Relaxed surfaces of Sc8SnGa3Ag4 (Pm-3m)

Miller indices refer to the conventional cell with roughly a = 6.8 Å. A slab's termination, or an adsorbate's site, needn't be the most stable one. Unless it was free, the lattice is the bulk crystal's, which may come from another functional.

A (110) slab (12 Ag, 9 Ga, 24 Sc and 3 Sn atoms), relaxed in PBEsol with the first 16 atoms held:
48
Lattice="6.7603 0 0 0 9.5604 0 0 0 26.8974" pbc="T T F"
Sn 0 0 12.23
Ag 3.38 0 12.23
Sc 1.723 2.437 12.23
Sc 5.037 2.437 12.23
Ga 0 4.78 12.23
Ag 3.38 4.78 12.23
Sc 1.723 7.123 12.23
Sc 5.037 7.123 12.23
Ag 0 2.39 14.62
Ga 3.38 2.39 14.62
Sc 1.723 4.78 14.573
Sc 5.037 4.78 14.573
Ag 0 7.17 14.62
Ga 3.38 7.17 14.62
Sc 1.723 0 14.667
Sc 5.037 0 14.667
Sn 0 4.78 7.147
Ga 0 0 7.453
Sc 1.651 2.33 7.488
Sc 5.109 2.33 7.488
Sc 1.651 7.23 7.488
Sc 5.109 7.23 7.488
Ag 3.38 0 7.614
Ag 3.38 4.78 7.659
Sc 1.743 0 9.823
Sc 5.017 0 9.823
Ga 3.38 2.416 9.821
Ga 3.38 7.145 9.821
Ag 0 2.347 9.92
Sc 1.671 4.78 9.855
Sc 5.089 4.78 9.855
Ag 0 7.213 9.92
Ga 0 0 17.043
Ag 3.38 0 17.001
Sc 1.726 2.342 16.99
Sc 5.034 2.342 16.99
Sn 0 4.78 17.046
Ag 3.38 4.78 16.966
Sc 1.726 7.218 16.99
Sc 5.034 7.218 16.99
Ag 0 2.375 19.197
Ag 0 7.186 19.197
Sc 1.744 0 19.391
Sc 5.016 0 19.391
Ga 3.38 2.402 19.446
Ga 3.38 7.159 19.446
Sc 1.792 4.78 19.47
Sc 4.968 4.78 19.47

A (111) slab (12 Ag, 9 Ga, 24 Sc and 3 Sn atoms), relaxed in PBEsol with the first 20 atoms held:
48
Lattice="9.5604 0 0 4.7802 8.2796 0 0 0 26.6091" pbc="T T F"
Ag 0 0 11.353
Ag 4.78 0 11.353
Ag 2.39 4.14 11.353
Ag 7.17 4.14 11.353
Sc 2.343 1.353 12.31
Sc 7.217 1.353 12.31
Sc 4.78 5.574 12.31
Sc 9.56 5.52 12.386
Sn 4.78 2.76 13.305
Ga 9.56 2.76 13.305
Ga 7.17 6.9 13.305
Ga 11.951 6.9 13.305
Sc 0 0 14.223
Sc 7.217 4.167 14.299
Sc 11.904 4.167 14.299
Sc 9.56 8.225 14.299
Ag 2.39 1.38 15.256
Ag 7.17 1.38 15.256
Ag 4.78 5.52 15.256
Ag 9.56 5.52 15.256
Ag 4.78 2.755 7.649
Ag 9.56 2.69 7.816
Sc 4.78 0.084 8.48
Sc 2.485 4.141 8.47
Sc 7.076 4.141 8.47
Sc 4.78 8.188 8.51
Sn 9.56 5.541 9.144
Ga 2.357 1.359 9.237
Ga 7.203 1.359 9.237
Ga 4.78 5.535 9.333
Sc 4.78 2.734 10.323
Sc 7.157 6.932 10.323
Sc 11.964 6.932 10.323
Sc 9.56 2.74 10.448
Sc 7.176 6.908 16.169
Sc 11.944 6.908 16.169
Sc 4.78 2.73 16.332
Sc 9.56 2.758 16.289
Ga 2.392 4.132 17.296
Ga 7.169 4.132 17.296
Ga 9.56 8.246 17.382
Sn 9.56 0.028 17.547
Sc 2.535 1.495 18.132
Sc 7.026 1.495 18.132
Sc 9.56 5.417 18.113
Sc 4.78 5.344 18.156
Ag 7.216 6.892 18.805
Ag 11.905 6.892 18.805

A (221) slab (20 Ag, 15 Ga, 40 Sc and 5 Sn atoms), relaxed in PBEsol with the first 28 atoms held:
80
Lattice="9.5604 0 0 4.7802 14.3407 0 0 0 26.2113" pbc="T T F"
Ga 4.78 3.187 11.427
Sn 9.56 3.187 11.427
Ag 7.17 10.357 11.427
Ag 11.951 10.357 11.427
Sc 2.437 4.811 12.001
Sc 7.123 4.811 12.001
Sc 4.78 11.966 12.045
Sc 9.56 11.997 11.957
Ag 4.78 6.374 12.553
Ag 9.56 6.374 12.553
Ga 7.17 13.544 12.553
Ga 11.951 13.544 12.553
Sc 9.56 0.75 13.15
Sc 4.78 0.781 13.061
Sc 7.123 7.936 13.106
Sc 11.997 7.936 13.106
Ag 2.39 2.39 13.68
Ag 7.17 2.39 13.68
Ga 4.78 9.56 13.68
Sn 9.56 9.56 13.68
Sc 4.78 4.03 14.21
Sc 9.56 3.999 14.299
Sc 7.123 11.185 14.254
Sc 11.997 11.185 14.254
Ga 2.39 5.577 14.807
Ga 7.17 5.577 14.807
Ag 4.78 12.747 14.807
Ag 9.56 12.747 14.807
Sc 4.78 13.769 7.617
Sc 9.56 13.615 7.674
Ga 2.391 0.831 8.05
Ga 7.17 0.831 8.05
Ag 9.56 8.023 8.228
Ag 4.78 8.058 8.373
Sc 9.56 2.35 8.517
Sc 4.78 2.326 8.614
Sc 7.263 9.573 8.655
Sc 11.858 9.573 8.655
Sn 4.78 11.14 8.874
Ga 9.56 11.184 9.073
Ag 2.406 3.885 9.345
Ag 7.155 3.885 9.345
Sc 9.56 5.609 9.681
Sc 7.177 12.731 9.714
Sc 11.944 12.731 9.714
Sc 4.78 5.559 9.76
Ga 2.401 7.131 10.149
Ga 7.16 7.131 10.149
Ag 4.78 14.327 10.425
Ag 9.56 14.293 10.385
Sc 9.56 8.725 10.807
Sc 2.443 1.543 10.886
Sc 7.118 1.543 10.886
Sc 4.78 8.772 10.917
Sc 4.78 7.195 15.349
Sc 7.158 14.319 15.314
Sc 11.963 14.319 15.314
Sc 9.56 7.126 15.352
Ag 7.209 8.791 15.811
Ag 11.912 8.791 15.811
Ga 9.56 1.567 16.085
Sn 4.78 1.671 16.202
Sc 2.275 3.233 16.501
Sc 7.286 3.233 16.501
Sc 4.78 10.392 16.517
Sc 9.56 10.437 16.547
Ag 4.78 4.838 16.859
Ag 9.56 4.938 16.968
Ga 7.165 11.968 17.156
Ga 11.955 11.968 17.156
Sc 2.373 6.475 17.604
Sc 7.187 6.475 17.604
Sc 4.78 13.432 17.587
Sc 9.56 13.374 17.653
Ag 2.353 0.639 17.875
Ag 7.207 0.639 17.875
Ga 9.56 8.003 18.138
Sn 4.78 8.009 18.441
Sc 7.286 9.609 18.573
Sc 11.834 9.609 18.573

A (211) slab (16 Ag, 12 Ga, 32 Sc and 4 Sn atoms), relaxed in PBEsol with the first 32 atoms held:
64
Lattice="9.5604 0 0 0 11.7091 0 0 0 24.6407" pbc="T T F"
Ga 2.39 3.903 10.237
Ga 7.17 3.903 10.237
Sc 2.437 6.811 10.21
Sc 7.123 6.811 10.21
Ag 2.39 9.758 10.237
Ag 7.17 9.758 10.237
Sc 2.343 0.995 10.264
Sc 7.217 0.995 10.264
Ag 0 1.952 11.617
Ag 4.78 1.952 11.617
Sc 0 4.821 11.617
Sc 4.78 4.898 11.563
Sn 0 7.806 11.617
Ga 4.78 7.806 11.617
Sc 0 10.791 11.617
Sc 4.78 10.714 11.671
Ga 2.39 0 12.997
Ga 7.17 0 12.997
Sc 2.343 2.908 12.97
Sc 7.217 2.908 12.97
Ag 2.39 5.855 12.997
Ag 7.17 5.855 12.997
Sc 2.437 8.801 13.024
Sc 7.123 8.801 13.024
Sc 0 0.995 14.323
Sc 4.78 0.918 14.377
Ga 0 3.903 14.377
Sn 4.78 3.903 14.377
Sc 0 6.811 14.431
Sc 4.78 6.888 14.377
Ag 0 9.758 14.377
Ag 4.78 9.758 14.377
Sc 2.264 10.748 7.541
Sc 7.297 10.748 7.541
Sc 2.366 4.987 7.623
Sc 7.194 4.987 7.623
Ag 2.375 2.02 7.748
Ag 7.186 2.02 7.748
Ga 2.365 7.91 7.7
Ga 7.195 7.91 7.7
Ag 4.78 6.203 8.314
Ag 0 6.186 8.524
Sn 4.78 0.191 8.575
Ga 0 0.176 8.696
Sc 0 8.968 8.74
Sc 4.78 8.91 8.849
Sc 0 3.073 8.858
Sc 4.78 3.18 8.86
Sc 2.337 4.813 15.828
Sc 7.223 4.813 15.828
Sc 2.425 10.598 15.778
Sc 7.136 10.598 15.778
Ga 2.397 7.698 15.928
Ga 7.164 7.698 15.928
Ag 2.407 1.721 15.967
Ag 7.153 1.721 15.967
Ag 4.78 5.831 16.902
Ga 4.78 11.655 16.95
Sc 0 2.884 17.015
Ag 0 5.832 16.969
Sc 0 8.73 17.041
Sc 4.78 8.758 17.045
Sc 4.78 2.793 17.103
Sn 0 11.681 17.153

A (321) slab (24 Ag, 18 Ga, 48 Sc and 6 Sn atoms), relaxed in PBEsol with the first 32 atoms held:
96
Lattice="11.7091 0 0 3.903 14.6038 0 0 0 24.9257" pbc="T T F"
Ga 3.903 5.216 11.099
Sc 6.811 5.175 11.064
Ag 9.758 5.216 11.099
Sc 12.704 5.257 11.134
Ag 5.855 12.518 11.099
Sc 8.724 12.518 11.099
Sn 11.709 12.518 11.099
Sc 14.694 12.518 11.099
Sc 4.898 2.618 11.949
Ag 1.952 2.608 12.002
Ga 7.806 2.608 12.002
Ga 3.903 9.91 12.002
Ag 9.758 9.91 12.002
Sc 12.704 9.859 12.02
Sc 6.811 9.961 11.985
Sc 10.714 2.598 12.055
Ga 0 0 12.906
Ag 5.855 0 12.906
Sc 8.801 0.041 12.941
Ag 1.952 7.302 12.906
Sc 4.821 7.302 12.906
Sn 7.806 7.302 12.906
Sc 10.791 7.302 12.906
Sc 6.811 14.563 12.87
Sc 8.801 4.643 13.827
Sc 2.908 4.745 13.791
Ag 5.855 4.694 13.809
Ga 11.709 4.694 13.809
Sc 4.898 12.006 13.756
Ga 7.806 11.996 13.809
Ag 13.661 11.996 13.809
Sc 10.714 11.986 13.862
Sn 3.932 8.185 7.412
Sc 10.704 0.879 7.586
Sc 6.858 8.232 7.601
Ag 9.762 8.328 7.631
Sc 12.726 8.413 7.636
Sc 4.957 1.066 7.652
Ag 2.009 0.938 7.814
Ga 7.88 0.88 7.755
Sc 12.867 12.94 8.282
Sc 5.011 5.647 8.444
Ga 7.86 5.672 8.431
Sc 10.715 5.852 8.394
Sc 6.894 12.973 8.417
Ga 4.025 13.118 8.387
Ag 2.012 5.803 8.596
Ag 9.897 13.201 8.586
Ag 6.208 3.199 8.894
Sn 11.902 3.197 8.987
Ga 7.725 10.376 9.189
Sc 10.631 10.415 9.217
Sc 4.806 10.497 9.159
Sc 8.93 3.145 9.261
Sc 3.155 3.106 9.358
Ag 13.577 10.413 9.43
Ga 3.893 0.483 10.226
Ag 9.6 0.483 10.218
Sc 8.791 7.848 10.167
Ag 5.79 7.946 10.248
Ga 11.709 7.854 10.217
Sc 0.933 0.541 10.282
Sc 6.757 0.665 10.28
Sc 2.94 7.828 10.269
Sc 0.927 2.065 14.62
Sc 6.92 2.061 14.649
Sc 2.97 9.365 14.64
Sn 3.919 2.086 14.708
Ag 5.984 9.244 14.714
Sc 8.823 9.442 14.66
Ga 11.73 9.383 14.703
Ag 9.869 1.968 14.766
Ag 9.832 6.832 15.501
Ag 5.977 14.041 15.483
Sc 12.753 6.773 15.633
Ga 3.958 6.815 15.673
Sc 8.901 14.023 15.707
Ga 11.788 14.124 15.695
Sc 6.911 6.674 15.824
Sc 14.735 14.066 15.76
Ag 1.766 4.025 16.349
Ag 9.629 11.32 16.433
Ga 7.628 4.07 16.54
Sc 10.513 4.27 16.507
Sc 6.739 11.501 16.493
Sc 12.55 11.531 16.493
Sc 4.782 4.289 16.577
Sn 3.803 11.428 16.761
Ag 13.638 8.982 17.145
Ag 5.81 1.727 17.163
Ga 11.611 1.816 17.218
Ga 7.767 8.99 17.202
Sc 2.732 1.461 17.338
Sc 8.768 1.616 17.324
Sc 4.949 8.784 17.331
Sc 10.662 8.803 17.284

A (211) slab (32 Ag, 24 Ga, 64 Sc and 8 Sn atoms), relaxed in PBEsol:
128
Lattice="11.7091 0 0 0 19.1209 0 0 0 26.0476" pbc="T T F"
Sn 0.033 4.738 7.521
Sc 8.923 0.038 7.64
Sc 2.978 -0.002 7.733
Sc 2.964 4.83 7.738
Ag 5.859 4.643 7.774
Sc 8.805 4.745 7.768
Ga 0.103 19.038 7.844
Ag 5.919 19.062 7.886
Ag 10.142 2.374 8.472
Ga 4.082 2.411 8.657
Sc 6.995 16.599 8.811
Sc 1.236 2.369 8.927
Sc 6.993 2.391 8.899
Sc 6.717 7.008 8.95
Sc 6.725 12.052 8.889
Sc 1.218 16.645 8.881
Ga 4.168 16.907 8.91
Sc 1.004 7.196 8.971
Ga 3.886 7.165 9.037
Sc 1.008 11.938 9.045
Ga 3.896 11.965 9.114
Ag 9.737 11.981 9.142
Ag 10.034 16.961 9.075
Ag 9.725 7.099 9.195
Ag 2.245 9.564 9.782
Sn 7.962 9.554 9.85
Sc 4.921 14.429 9.978
Ga 7.861 14.245 10.078
Sc 4.977 9.548 10.181
Ag 2.085 14.213 10.223
Sc 10.766 14.364 10.232
Sc 4.842 4.659 10.333
Sc 10.924 9.604 10.294
Sc 4.788 0.209 10.388
Sc 10.749 0.192 10.408
Ga 7.773 4.742 10.426
Sc 10.696 4.712 10.372
Sn 7.786 19.045 10.391
Ag 1.768 19.076 10.393
Ag 1.827 4.778 10.482
Ga 0.033 16.845 11.548
Ag 5.823 16.859 11.489
Sc 8.906 2.398 11.606
Ag 5.739 12.066 11.559
Sc 8.845 16.588 11.643
Sc 2.93 16.786 11.574
Sc 2.938 2.332 11.684
Ga 0.119 2.452 11.692
Ag 6.093 2.458 11.719
Sc 2.763 7.25 11.67
Ag 5.611 7.162 11.667
Sc 8.663 7.176 11.719
Ga 11.592 7.159 11.653
Sc 2.864 11.786 11.686
Sc 8.742 11.934 11.67
Ga 11.687 12.001 11.736
Sc 1.04 9.536 12.851
Ga 3.956 9.489 12.95
Sc 6.831 9.575 12.906
Sn 3.99 14.344 12.89
Sc 0.996 14.441 12.903
Sc 6.945 14.403 12.871
Ag 9.619 4.716 13.021
Ag 9.87 9.462 12.978
Ag 9.896 14.276 13.026
Sc 0.975 0.014 13.141
Sc 6.81 4.88 13.145
Ga 3.85 19.05 13.098
Ag 9.645 19.023 13.069
Sc 0.861 4.842 13.177
Sn 3.816 4.783 13.158
Sc 6.766 19.097 13.196
Ga 7.828 2.44 14.312
Ag 1.713 12.019 14.329
Sc 10.852 16.736 14.329
Sc 4.942 2.225 14.362
Sc 10.774 2.373 14.378
Sc 10.67 7.028 14.404
Sc 4.868 11.892 14.364
Ga 7.687 12.012 14.356
Sc 10.609 11.959 14.442
Ag 2.196 16.722 14.381
Ga 7.924 16.719 14.395
Sc 5.044 16.81 14.377
Ag 2.067 2.506 14.488
Sc 4.876 7.226 14.474
Ga 7.773 7.284 14.5
Ag 1.984 7.298 14.559
Sc 8.767 9.752 15.64
Ga 0.033 14.302 15.621
Ag 5.98 14.338 15.565
Sn 0.02 9.484 15.656
Ag 6.038 9.516 15.654
Sc 3.018 9.77 15.659
Sc 2.964 14.219 15.714
Sc 8.819 14.273 15.675
Sc 8.591 0.043 15.754
Ag 5.721 4.653 15.824
Sc 8.749 4.803 15.816
Sc 2.829 19.109 15.867
Ga 11.654 4.684 15.97
Sc 2.885 4.869 16.07
Sn 11.553 19.115 16.198
Ag 5.561 0.004 16.265
Ga 3.91 2.404 16.934
Ag 9.778 2.421 16.906
Ag 9.79 16.659 16.853
Sc 6.798 2.377 17.003
Ag 9.482 7.401 16.973
Ga 3.92 16.725 17.01
Ga 3.638 7.347 17.137
Sc 6.57 11.929 17.121
Sc 0.813 11.951 17.149
Sc 1.089 16.569 17.098
Sc 6.802 16.756 17.077
Sc 1.081 2.491 17.159
Sc 0.811 7.038 17.237
Sc 6.588 7.084 17.166
Ga 3.724 11.972 17.391
Ag 9.373 11.935 17.576
Ag 1.887 9.501 18.162
Ga 7.703 9.478 18.203
Sc 4.828 9.559 18.315
Ag 1.947 14.203 18.273
Sc 10.71 14.305 18.28
Sc 4.842 14.391 18.31
Sc 10.592 9.598 18.407
Sn 7.773 14.299 18.527
